Relaxed structures: amorphous Ge34Te49Se17

A learned potential made each cell by melting and quenching, and DFT then relaxed it at 0 K.

A cell of the glass, with its volume free (34 Ge, 17 Se and 49 Te atoms), relaxed in r2SCAN+rVV10:
100
Lattice="14.7751 0 0 0 14.7751 0 0 0 14.7751" pbc="T T T"
Ge 6.985 8.475 0.105
Ge 11.892 1.719 0.164
Se 0.276 5.311 0.185
Ge 13.654 13.335 0.226
Ge 10.563 14.437 0.384
Te 14.382 1.145 0.535
Te 6.8 13.125 0.469
Te 4.145 3.009 0.645
Ge 2.586 6.04 0.787
Se 1.925 8.485 0.835
Se 0.475 11.634 0.987
Te 8.294 0.596 1.211
Te 8.982 9.702 1.241
Te 12.038 7.765 1.253
Ge 11.284 3.695 1.558
Ge 4.076 9.181 1.585
Te 2.731 12.654 1.646
Te 5.617 6.934 1.72
Se 11.738 12.995 1.817
Ge 14.017 6.222 2.089
Te 8.984 4 2.783
Ge 9.943 7.922 3.121
Se 5.134 0.404 3.368
Te 13.046 4.221 3.412
Te 3.662 10.951 3.548
Te 0.699 7.741 3.62
Se 8.406 12.947 3.922
Te 1.326 1.777 4.015
Te 10.956 10.412 4.027
Te 11.827 1.092 4.222
Te 7.042 8.929 4.334
Te 0.207 14.046 4.659
Ge 9.916 2.666 4.844
Ge 6.703 14.248 4.9
Te 3.091 5.262 4.955
Ge 3.567 0.781 5.162
Ge 8.58 10.863 5.159
Te 0.062 10.914 5.704
Se 6.888 5.001 5.817
Ge 14.436 6.947 5.958
Te 7.939 1.495 6.116
Ge 1.428 3.577 6.122
Te 2.63 13.315 6.139
Ge 12.457 10.063 6.167
Te 11.644 13.929 6.345
Se 14.007 4.552 6.516
Se 12.184 7.665 6.487
Te 5.227 9.236 6.454
Ge 4.786 4.432 6.765
Te 10.537 4.154 7.019
Te 5.581 13.277 7.025
Te 4.746 1.806 7.34
Ge 9.117 14.064 7.276
Te 8.774 10.677 7.728
Te 1.307 7.632 7.83
Ge 8.142 4.833 7.864
Te 11.465 11.4 8.292
Ge 6.044 7.612 8.373
Se 8.38 7.137 8.457
Te 1.994 3.119 8.62
Se 4.627 5.751 8.797
Te 14.571 11.455 8.949
Te 13.194 1.978 8.986
Ge 14.381 4.44 9.134
Te 3.534 10.393 9.182
Ge 11.727 8.342 9.325
Se 9.611 0.479 9.432
Ge 14.302 8.735 9.413
Ge 10.638 2.769 9.567
Ge 5.961 11.592 9.588
Se 7.598 3.743 9.885
Ge 7.209 1.182 9.953
Te 11.752 5.851 10.376
Te 1.582 0.06 10.457
Te 5.373 8.882 10.617
Ge 2.011 5.72 10.906
Se 12.238 13.955 11.155
Se 4.473 2.916 11.255
Te 4.906 13.227 11.396
Ge 13.884 12.174 11.49
Ge 13.708 1.536 11.67
Te 0.724 8.146 11.683
Te 8.79 11.889 11.748
Ge 2.421 1.982 12.06
Se 0.749 3.713 12.137
Te 11.292 8.804 12.084
Se 7.814 1.138 12.424
Te 11.367 2.871 12.628
Ge 13.125 6.79 12.571
Te 1.385 12.959 12.568
Te 7.726 7.168 12.695
Ge 7.07 13.697 12.694
Ge 10.777 13.083 12.95
Te 3.676 6.435 13.028
Ge 4.979 4.174 13.223
Te 12.487 11.069 13.545
Te 7.534 4.626 13.661
Te 3.198 0.712 14.226
Te 5.191 10.317 14.248
Te 11.111 5.543 14.439

A cell of the glass, with its volume free (34 Ge, 17 Se and 49 Te atoms), relaxed in r2SCAN+rVV10:
100
Lattice="14.9324 0 0 0 14.9324 0 0 0 14.9324" pbc="T T T"
Se 3.586 7.902 0.13
Se 12.77 4.66 0.288
Ge 14.828 5.866 0.457
Te 4.484 1.569 0.707
Se 0.36 11.318 0.704
Te 8.707 12.947 0.763
Se 11.733 1.368 1.013
Se 6.431 5.211 0.967
Se 0.39 14.92 1.374
Ge 6.261 12.494 1.64
Ge 14.89 9.259 1.811
Ge 7.097 1.115 1.916
Ge 3.059 5.248 1.947
Ge 14.633 12.879 2.35
Te 10.989 8.478 2.639
Se 0.66 5.869 2.679
Se 12.279 12.686 2.697
Te 6.155 10.14 2.764
Ge 11.697 0.02 2.972
Te 2.895 2.553 2.954
Te 2.044 8.822 3.388
Te 7.234 3.254 3.54
Se 13.216 9.306 3.538
Te 3.056 11.402 3.516
Te 5.325 14.133 3.515
Te 10.745 4.128 3.93
Te 9.39 0.006 4.037
Ge 13.415 3.779 4.019
Te 8.393 11.146 4.344
Ge 4.837 3.556 4.38
Te 4.103 6.017 4.384
Ge 10.463 6.645 4.505
Te 0.877 12.706 4.634
Te 7.879 6.977 4.741
Te 13.168 1.093 4.883
Ge 6.647 12.908 5.455
Te 0.951 7.722 6.142
Ge 7.941 9.161 6.177
Te 10.974 11.368 6.205
Ge 10.718 1.076 6.255
Se 4.701 2.07 6.275
Te 1.433 2.723 6.328
Te 12.126 7.13 6.463
Ge 14.081 4.083 6.556
Te 5.41 9.064 6.786
Te 4.645 11.747 6.763
Se 7.472 14.287 7.149
Te 8.301 3.684 7.199
Ge 14.433 10.055 7.19
Ge 11.434 13.744 7.388
Ge 5.825 3.353 7.906
Ge 9.62 9.922 7.941
Te 14.051 13.439 7.876
Ge 2.233 4.258 8.248
Te 4.491 5.598 8.21
Te 2.014 9.978 8.203
Te 3.126 14.567 8.153
Te 0.176 5.961 8.27
Te 12.813 2.558 8.358
Te 8.166 6.083 8.58
Ge 11.227 8.181 8.692
Ge 5.623 13.444 8.729
Te 13.376 9.218 9.594
Ge 8.938 11.509 9.783
Te 10.345 13.705 9.783
Ge 10.388 6.201 9.946
Te 6.148 1.909 10.043
Ge 11.948 4.236 10.121
Te 2.687 12.026 10.11
Ge 3.666 1.157 10.243
Te 14.246 14.744 10.292
Se 7.194 8.509 10.373
Te 6.347 10.992 10.427
Te 1.983 3.101 10.566
Te 1.542 8.08 11.324
Se 13.818 5.066 11.426
Te 10.862 2.765 12.014
Te 3.45 9.994 11.98
Te 10.07 10.701 12.043
Te 7.511 14.316 11.987
Te 4.975 5.854 12.114
Te 14.716 12.662 12.051
Se 3.294 14.759 12.164
Ge 8.632 8.52 12.28
Te 9.848 6.284 12.5
Ge 13.085 3.566 13.129
Ge 2.73 6.682 13.166
Se 14.647 1.763 13.279
Ge 7.41 11.807 13.275
Ge 5.332 14.85 13.531
Te 12.463 13.184 13.567
Ge 9.412 0.044 13.875
Se 1.441 4.791 13.906
Ge 6.089 3.442 14.152
Ge 5.688 6.888 14.409
Te 7.421 8.893 14.534
Te 4.689 12.382 14.497
Se 14.476 8.12 14.711
Ge 13.518 0.279 14.784
Te 8.576 2.415 14.866

A cell of the glass, with its volume free (34 Ge, 17 Se and 49 Te atoms), relaxed in r2SCAN+rVV10:
100
Lattice="14.9039 0 0 0 14.9039 0 0 0 14.9039" pbc="T T T"
Se 13.969 1.562 0.115
Ge 9.883 12.078 0.148
Se 14.395 12.638 0.107
Te 7.258 11.92 0.163
Se 2.137 3.814 0.425
Te 9.398 4.348 0.692
Ge 4.175 8.75 0.7
Ge 0.514 14.681 0.807
Te 6.824 8.398 0.925
Te 10.665 14.453 0.97
Te 0.54 8.911 1.271
Ge 11.415 5.968 1.589
Te 6.319 3.868 1.713
Ge 12.601 12.818 1.666
Te 11.28 10.588 1.808
Se 3.588 6.785 1.92
Te 2.704 10.599 1.888
Te 6.521 14.002 1.952
Ge 3.741 3.595 2.213
Ge 5.916 6.35 2.317
Te 3.904 0.986 2.71
Ge 0.594 14.552 3.314
Ge 11.705 1.745 3.442
Se 6.969 10.277 3.538
Te 14.167 8.168 3.585
Te 9.044 2.088 3.758
Te 12.13 4.437 3.844
Se 13.457 13.321 3.836
Te 10.228 7.681 3.863
Te 0.984 5.981 4.15
Se 0.439 1.856 4.212
Ge 7.911 14.61 4.152
Ge 9.505 5.171 4.53
Te 2.493 13.177 4.543
Se 6.397 6.518 4.67
Ge 7.859 8.398 4.682
Ge 0.857 10.923 4.758
Ge 2.754 1.847 4.879
Te 3.571 4.304 5.178
Te 9.473 12.888 5.371
Ge 7.393 11.298 5.649
Te 2.934 9.274 5.772
Te 12.296 0.714 5.907
Te 6.283 0.611 5.984
Se 5.374 12.227 6.42
Ge 8.546 1.893 6.582
Ge 0.197 6.024 6.618
Se 12.86 6.748 6.747
Te 12.185 10.641 6.787
Se 8.053 9.348 6.877
Te 2.914 0.285 6.97
Te 14.621 11.892 7.033
Te 9.382 5.678 7.235
Te 7.217 4.008 7.526
Ge 1.765 7.74 7.548
Te 11.663 2.775 7.678
Te 0.377 3.743 7.835
Ge 2.939 4.184 7.8
Ge 4.651 10.274 7.753
Ge 12.904 8.626 8.267
Ge 9.082 14.558 8.284
Te 4.122 2.155 8.856
Te 3.61 6.487 8.884
Te 2.885 11.984 8.948
Te 0.173 0.347 9.236
Te 0.458 9.354 9.281
Te 7.879 12.296 9.31
Ge 5.876 14.18 9.401
Ge 12.629 1.223 9.559
Te 11.319 13.858 9.677
Se 11.123 8.441 9.814
Te 7.799 1.204 10.246
Se 13.848 5.715 10.568
Te 9.641 5.041 11.167
Ge 11.725 6.581 11.214
Ge 3.929 11.374 11.23
Ge 0.187 7.621 11.346
Te 5.676 4.374 11.411
Te 5.437 9.251 11.399
Te 14.734 13.934 11.636
Se 12.424 2.362 11.673
Se 1.274 2.816 11.944
Te 5.13 13.55 12.016
Ge 7.754 12.321 12.144
Ge 11.278 14.23 12.441
Te 10.648 11.559 12.604
Te 8.54 0.001 12.667
Ge 14.395 1.425 12.68
Te 2.102 6.58 12.742
Se 2.187 10.731 12.75
Te 13.803 9.375 12.799
Te 5.269 2.21 13.022
Ge 3.502 8.75 13.145
Te 6.265 6.306 13.337
Ge 12.244 7.414 13.455
Ge 8.865 5.895 13.562
Ge 2.768 2.241 13.71
Te 9.927 8.193 14.294
Te 2.707 14.588 14.351
Se 13.336 5.869 14.853

A cell of the glass, with its volume free (34 Ge, 17 Se and 49 Te atoms), relaxed in r2SCAN+rVV10:
100
Lattice="14.8122 0 0 0 14.8122 0 0 0 14.8122" pbc="T T T"
Te 2.255 4.679 0.146
Ge 3.042 2.222 0.194
Se 4.13 13.238 0.163
Te 11.152 5.732 0.268
Te 9.049 2.785 0.352
Ge 14.358 4.391 0.438
Te 5.596 2.055 0.764
Ge 12.421 7.959 0.843
Te 8.069 13.346 0.802
Se 2.326 9.983 1.197
Ge 1.254 1.099 1.562
Te 6.381 10.133 1.586
Ge 4.038 11.409 1.82
Te 14.573 7.049 2.08
Te 8.054 6.763 2.234
Se 5.514 14.768 2.35
Te 11.903 13.455 2.402
Te 14.343 2.75 2.499
Ge 6.056 4.826 2.499
Te 10.828 9.066 2.636
Se 4.237 6.695 2.898
Se 14.496 10.953 3.091
Ge 9.331 13.909 3.074
Te 1.601 14.08 3.378
Ge 6.173 8.299 3.625
Ge 12.189 11.049 3.693
Se 3.538 2.884 3.783
Te 8.545 1.485 3.866
Ge 3.859 0.526 3.971
Te 11.384 4.847 4.122
Ge 14.744 8.796 4.074
Te 4.796 11.557 4.358
Ge 9.094 6.046 4.529
Se 8.79 12.276 4.739
Se 2.167 8.917 4.909
Se 12.419 1.099 4.988
Ge 10.582 2.572 5.144
Ge 3.181 6.77 5.084
Se 7.439 4.597 5.557
Te 1.255 5.154 5.816
Te 5.606 0.241 5.933
Te 2.605 12.085 5.985
Ge 2.867 3.061 6.072
Te 9.022 8.114 6.119
Te 13.187 8.549 6.191
Ge 12.111 10.937 6.233
Te 13.826 12.898 6.726
Ge 9.65 13.256 6.796
Ge 11.825 14.518 6.834
Ge 7.146 6.516 7.019
Te 4.705 7.558 7.089
Se 6.25 10.727 7.197
Te 1.59 1.087 7.281
Ge 3.583 14.189 7.25
Se 4.542 3.572 7.639
Te 9.83 2.833 7.658
Te 7.843 14.631 8.109
Te 10.227 11.156 8.239
Ge 2.929 5.292 8.499
Te 11.962 6.156 8.746
Ge 3.209 10.801 8.758
Ge 6.699 12.308 8.785
Te 11.779 1.291 8.88
Te 1.037 7.911 9.233
Te 0.597 3.611 9.316
Te 7.786 5.666 9.362
Te 4.269 13.206 9.647
Ge 14.256 5.874 9.928
Te 0.753 11.176 10.03
Te 8.496 8.232 10.218
Te 0.287 13.946 10.233
Te 4.875 9.273 10.611
Te 8.344 11.644 10.682
Ge 10.971 7.495 10.766
Te 4.027 5.308 11.066
Ge 2.857 7.647 11.15
Se 12.516 9.229 11.291
Te 6.672 2.667 11.637
Se 10.574 3.745 11.583
Te 8.027 0.278 11.676
Ge 1.653 3.909 12.045
Se 13.897 5.774 12.334
Te 3.108 1.535 12.384
Ge 11.485 5.76 12.473
Ge 1.541 14.194 12.485
Ge 8.556 3.977 12.855
Te 2.908 12.045 13.015
Se 1.761 8.194 13.123
Te 13.936 2.566 13.214
Te 7.58 6.398 13.195
Te 5.61 9.622 13.355
Se 11.238 14.52 13.372
Ge 12.172 9.535 13.64
Te 13.836 11.509 14.002
Ge 9.057 0.402 14.075
Te 9.843 10.714 14.101
Te 14.578 0.103 14.393
Te 5.521 5.209 14.608
Ge 11.56 12.556 14.66
Ge 3.652 8.213 14.781

A cell of the glass, with its volume free (34 Ge, 17 Se and 49 Te atoms), relaxed in r2SCAN+rVV10:
100
Lattice="14.8367 0 0 0 14.8367 0 0 0 14.8367" pbc="T T T"
Te 0.552 1.173 0.08
Ge 1.546 13.582 0.285
Te 6.312 2.348 0.413
Te 11.095 11.156 0.694
Te 7.399 12.956 0.683
Ge 11.783 4.734 0.84
Te 4.191 11.215 1.154
Se 0.17 11.865 1.175
Se 9.487 4.633 1.538
Te 2.5 3.325 1.596
Te 3.522 7.8 1.643
Te 7.38 8.767 1.622
Te 3.76 13.929 1.617
Ge 8.717 11.015 1.787
Ge 8.845 14.792 1.814
Te 14.37 8.389 1.865
Te 12.837 14.715 2.431
Te 13.57 4.395 2.705
Ge 12.245 9.904 2.677
Te 4.088 5.338 2.836
Te 7.162 1.648 2.941
Te 10.656 7.893 3.236
Ge 1.736 8.27 3.483
Ge 0.011 12.927 3.459
Ge 12.992 6.811 3.604
Te 10.48 13.826 3.617
Ge 4.564 10.995 3.742
Ge 6.718 9.671 4.021
Se 8.596 11.179 4.187
Te 1.055 1.412 4.445
Ge 13.066 1.814 4.426
Te 10.019 2.903 4.71
Te 13.105 11.195 4.703
Te 1.487 6.007 4.816
Te 2.174 10.486 4.776
Te 4.691 13.398 4.774
Te 8.024 5.775 5.15
Te 14.043 7.233 5.931
Ge 6.78 7.975 5.863
Se 7.854 14.768 5.894
Te 3.967 2.882 5.97
Se 4.503 7.262 6.031
Te 10.384 6.502 6.435
Ge 9.764 1.157 6.617
Te 12.078 14.698 6.578
Ge 0.803 0.62 6.885
Se 13.38 3.857 6.946
Ge 10.985 4.016 6.906
Te 5.451 11.893 7.02
Se 1.284 13.105 7.265
Te 6.292 3.296 7.464
Se 9.666 11.986 7.554
Ge 7.614 13.22 7.673
Ge 13.582 1.611 7.861
Ge 2.641 1.805 7.919
Ge 3.95 7.898 8.248
Ge 7.38 8.574 8.2
Te 1.507 9.05 8.418
Te 9.765 2.591 8.79
Se 3.983 0.101 8.86
Se 11.169 9.011 9.036
Ge 9.107 10.18 8.952
Te 13.182 11.949 9.039
Se 5.405 9.489 9.232
Ge 5.844 1.476 9.316
Te 1.522 3.636 9.42
Te 7.879 6.401 9.553
Ge 0.784 12.647 9.597
Se 4.193 6.006 9.663
Te 0.075 7.108 9.765
Te 7.698 14.534 9.922
Te 14.227 2.104 10.388
Ge 10.138 7.376 10.426
Se 11.839 5.674 10.473
Ge 2.346 10.806 10.451
Ge 8.654 10.665 11.35
Te 5.507 2.931 11.455
Ge 12.529 11.854 11.521
Ge 0.999 14.334 11.524
Ge 3.887 7.172 11.764
Ge 1.398 7.387 12.031
Te 6.192 11.374 11.961
Te 10.122 12.659 12.091
Te 8.749 4.274 12.378
Se 13.064 9.662 12.446
Ge 1.728 1.896 12.478
Te 0.834 9.976 12.636
Ge 11.209 5.089 12.697
Te 9.631 8.625 12.705
Te 4.21 0.828 12.753
Te 13.525 13.888 12.773
Se 2.541 12.916 13.038
Te 5.397 8.958 13.054
Te 4.738 5.595 13.639
Se 0.638 5.824 13.613
Se 12.454 3.361 13.782
Ge 2.49 4.144 13.816
Te 11.89 6.999 14.383
Ge 8.735 3.099 14.703
Te 10.325 1.057 14.823

A cell of the glass, with its volume free (34 Ge, 17 Se and 49 Te atoms), relaxed in r2SCAN+rVV10:
100
Lattice="14.8177 0 0 0 14.8177 0 0 0 14.8177" pbc="T T T"
Ge 6.747 11.395 0.036
Se 2.579 4.185 0.181
Ge 0.263 4.815 0.333
Ge 7.844 9.063 0.269
Ge 4.313 11.506 0.493
Te 11.476 1.955 0.771
Ge 13.873 0.87 0.995
Te 14.656 11.805 1.101
Te 10.246 9.989 1.369
Te 3.734 13.918 1.386
Te 0.073 7.088 1.689
Ge 9.68 12.603 1.688
Se 7.351 12.97 1.748
Ge 6.306 3.012 1.907
Te 14.191 3.21 2.2
Te 8.882 3.865 2.299
Te 3.81 9.681 2.326
Ge 2.937 4.363 2.6
Te 5.315 5.314 2.91
Te 14.411 13.954 2.908
Se 2.7 2.041 3.103
Te 11.447 6.549 3.635
Se 6.424 1.322 3.728
Ge 1.427 6.026 3.702
Ge 10.099 8.916 3.76
Te 1.982 11.183 3.794
Te 10.468 14.019 3.76
Se 7.869 8.045 3.946
Ge 8.875 5.883 4.04
Ge 8.991 2.388 4.723
Ge 4.339 1.719 4.804
Te 7.053 11.336 4.8
Te 3.301 7.317 4.98
Te 14.355 9.191 4.96
Te 11.643 3.365 5.062
Se 10.979 10.362 5.407
Ge 9.451 12.25 5.392
Te 14.688 1.115 5.688
Te 0.018 5.008 5.677
Ge 13.116 6.985 5.805
Te 3.756 14.305 5.954
Te 8.055 4.713 6.222
Ge 12.175 0.357 6.28
Te 4.387 3.747 6.409
Te 2.953 10.986 6.413
Ge 1.647 8.716 6.471
Ge 6.402 14.166 6.676
Ge 10.595 4.556 7.093
Se 13.156 12.875 7.09
Se 5.8 8.338 7.317
Ge 7.012 10.401 7.275
Se 9.602 13.461 7.397
Ge 0.692 13.915 7.364
Se 11.471 6.764 7.555
Te 2.437 2.312 8.145
Te 6.334 1.776 8.404
Se 8.957 9.901 8.459
Se 6.12 12.341 8.482
Ge 11.88 1.23 8.679
Te 0.492 7.995 8.712
Se 13.879 4.513 9.07
Te 10.081 3.071 9.155
Ge 1.507 4.762 9.227
Ge 8.684 12.22 9.388
Ge 12.994 12.464 9.464
Ge 6.119 7.704 9.619
Se 4.162 6.253 9.785
Te 3.615 10.308 9.827
Te 0.676 0.562 9.858
Ge 13.613 2.341 9.93
Te 8.108 6.07 9.912
Te 12.005 10.12 10.071
Ge 4.259 2.09 10.192
Te 0.642 11.971 10.179
Ge 2.553 8.019 10.321
Te 11.47 14.288 10.575
Te 7.742 0.894 10.707
Se 3.881 14.49 10.663
Te 6.005 9.707 11.266
Se 1.727 3.775 11.643
Te 12.68 6.446 11.882
Te 14.097 10.113 11.959
Ge 5.727 14.666 12.118
Se 13.059 2.577 12.308
Ge 8.585 6.604 12.431
Ge 3.666 5.359 12.548
Te 8.959 9.168 12.627
Te 7.288 12.652 12.627
Ge 14.461 4.478 12.699
Te 7.157 3.366 12.761
Te 10.509 4.843 12.837
Te 2 7.51 12.795
Te 2.838 11.58 13.123
Te 0.391 0.396 13.628
Te 9.594 0.594 13.951
Te 12.616 8.18 13.958
Te 5.497 1.472 14.222
Te 6.778 5.928 14.183
Te 10.915 13.04 14.272
Ge 1.664 13.234 14.723
